Relaxed structures: Cmcm KCuO2(110) on P63mc ZnO(10-10)

1 cell of KCuO2(110) on 2 of ZnO(10-10), with [001] along [0001]; the film is strained by +4.6% and −3.8% in the plane and −1.3% along its normal. The learned potential PET-MAD placed the film on the substrate, for up to three pairs of terminations. DFT then relaxed up to 6 Å on each side of the interface, with the rest of the substrate held and the rest of the film rigid, and the same atoms of each slab alone.

The interface (12 Cu, 12 K, 56 O and 32 Zn atoms), relaxed in r2SCAN+rVV10:
112
Lattice="0 5.2019 0 -6.4641 0 0 0 0 57.6" pbc="T T F"
O -4.851 3.217 6.66
O -1.619 3.217 6.66
Zn -4.855 5.027 6.984
Zn -1.623 5.027 6.984
Zn -3.235 2.608 7.462
Zn -0.003 2.608 7.462
O -3.239 0.644 7.589
O -0.007 0.644 7.589
O -3.233 3.235 9.418
O -0.001 3.235 9.418
Zn -3.233 5.194 9.491
Zn -0.002 5.194 9.491
Zn -4.849 2.624 10.336
Zn -1.617 2.624 10.336
O -4.849 0.644 10.368
O -1.617 0.644 10.368
Zn -4.848 0.002 12.222
Zn -1.616 0.002 12.222
O -4.848 3.228 12.222
O -1.616 3.228 12.222
O -3.232 0.627 13.155
O 0 0.627 13.155
Zn -3.232 2.603 13.155
Zn 0 2.603 13.155
Zn -3.232 0.002 15.021
Zn 0 0.002 15.021
O -3.232 3.228 15.021
O 0 3.228 15.021
O -4.848 0.627 15.954
O -1.616 0.627 15.954
Zn -4.848 2.603 15.954
Zn -1.616 2.603 15.954
Zn -4.848 0.002 17.82
Zn -1.616 0.002 17.82
O -4.848 3.228 17.82
O -1.616 3.228 17.82
O -3.232 0.627 18.753
O 0 0.627 18.753
Zn -3.232 2.603 18.753
Zn 0 2.603 18.753
Zn -3.232 0.002 20.619
Zn 0 0.002 20.619
O -3.232 3.228 20.619
O 0 3.228 20.619
O -4.848 0.627 21.552
O -1.616 0.627 21.552
Zn -4.848 2.603 21.552
Zn -1.616 2.603 21.552
O -4.84 3.219 23.433
O -1.626 3.219 23.432
Zn -4.869 5.194 23.405
Zn -1.593 5.193 23.402
O -3.229 0.647 24.251
O 0 0.61 24.339
Zn -0.002 2.575 24.339
Zn -3.233 2.612 24.392
Zn -3.223 0.011 26.073
O -0.009 3.197 26.211
Zn -6.461 5.177 26.244
O -3.234 3.21 26.329
O -4.809 0.569 27.044
O -1.643 0.563 27.069
Zn -4.899 2.469 27.097
Zn -1.577 2.467 27.107
K -3.236 4.649 28.843
O -5.273 2.864 29.143
O -1.262 2.862 29.175
Cu -0.031 1.554 29.622
Cu -0.031 4.186 29.584
O -5.303 0.276 30.097
O -1.186 0.272 30.192
K -3.295 1.971 30.845
K -5.952 4.942 32.628
O -3.684 3.576 33.301
O -3.707 1.013 33.377
Cu -2.515 2.299 33.804
Cu -2.549 4.896 33.776
O -1.361 0.989 34.232
O -1.356 3.623 34.228
K -5.558 2.289 34.952
K -1.065 4.901 36.604
O -5.264 1.003 37.322
O -5.271 3.571 37.324
Cu -4.079 2.299 37.784
Cu -4.114 4.896 37.757
O -2.926 0.989 38.212
O -2.921 3.623 38.208
K -0.659 2.289 38.932
K -2.63 4.901 40.584
O -0.365 1.003 41.302
O -0.371 3.571 41.304
Cu -5.679 4.896 41.737
Cu -5.644 2.299 41.765
O -4.491 0.989 42.193
O -4.485 3.623 42.188
K -2.224 2.289 42.912
K -4.195 4.901 44.565
O -1.93 1.003 45.282
O -1.936 3.571 45.285
Cu -0.745 2.299 45.745
Cu -0.779 4.896 45.717
O -6.055 0.989 46.173
O -6.05 3.623 46.169
K -3.848 2.298 46.977
K -6.103 4.9 48.587
O -3.965 1.005 49.59
O -3.965 3.588 49.587
Cu -2.732 2.298 49.868
Cu -2.753 4.899 49.859
O -1.52 0.987 50.074
O -1.518 3.61 50.067
K -5.905 2.295 50.91

The strained slab of Cmcm KCuO2(110) alone (12 Cu, 12 K and 24 O atoms), relaxed in r2SCAN+rVV10:
48
Lattice="0 5.2019 0 -6.4641 0 0 0 0 35.84" pbc="T T F"
K -3.911 4.872 6.782
O -1.844 0.976 7.632
O -1.84 3.557 7.608
Cu -0.634 4.867 7.843
Cu -0.611 2.266 7.859
O -5.864 0.953 8.134
O -5.86 3.58 8.115
K -3.724 2.273 9.089
K -5.937 4.881 10.707
O -3.737 0.998 11.526
O -3.737 3.565 11.521
Cu -2.583 4.881 11.942
Cu -2.548 2.284 11.97
O -1.395 0.974 12.398
O -1.389 3.608 12.393
K -5.591 2.274 13.117
K -1.099 4.886 14.77
O -5.298 0.988 15.488
O -5.304 3.557 15.49
Cu -4.148 4.881 15.922
Cu -4.113 2.284 15.95
O -2.959 0.974 16.378
O -2.954 3.608 16.374
K -0.692 2.274 17.098
K -2.663 4.886 18.75
O -0.399 0.988 19.468
O -0.405 3.557 19.47
Cu -5.678 2.284 19.931
Cu -5.712 4.881 19.903
O -4.524 0.974 20.358
O -4.519 3.608 20.354
K -2.257 2.274 21.078
K -4.228 4.886 22.73
O -1.963 0.988 23.448
O -1.97 3.557 23.451
Cu -0.778 2.284 23.911
Cu -0.813 4.881 23.883
O -6.089 0.974 24.339
O -6.083 3.608 24.334
K -3.882 2.283 25.143
K -6.136 4.885 26.753
O -3.998 0.99 27.756
O -3.999 3.573 27.753
Cu -2.765 2.283 28.033
Cu -2.787 4.884 28.025
O -1.553 0.972 28.24
O -1.551 3.595 28.233
K -5.939 2.28 29.076
